Relaxed crystal structures

GaP (P63mc), relaxed in r2SCAN+rVV10:
{"group": "P6_3mc", "cell": {"a": 3.832, "c": 6.318}, "sites": [["Ga", "2b", "1/3", "2/3", 0], ["P", "2b", "1/3", "2/3", 0.3737]]}
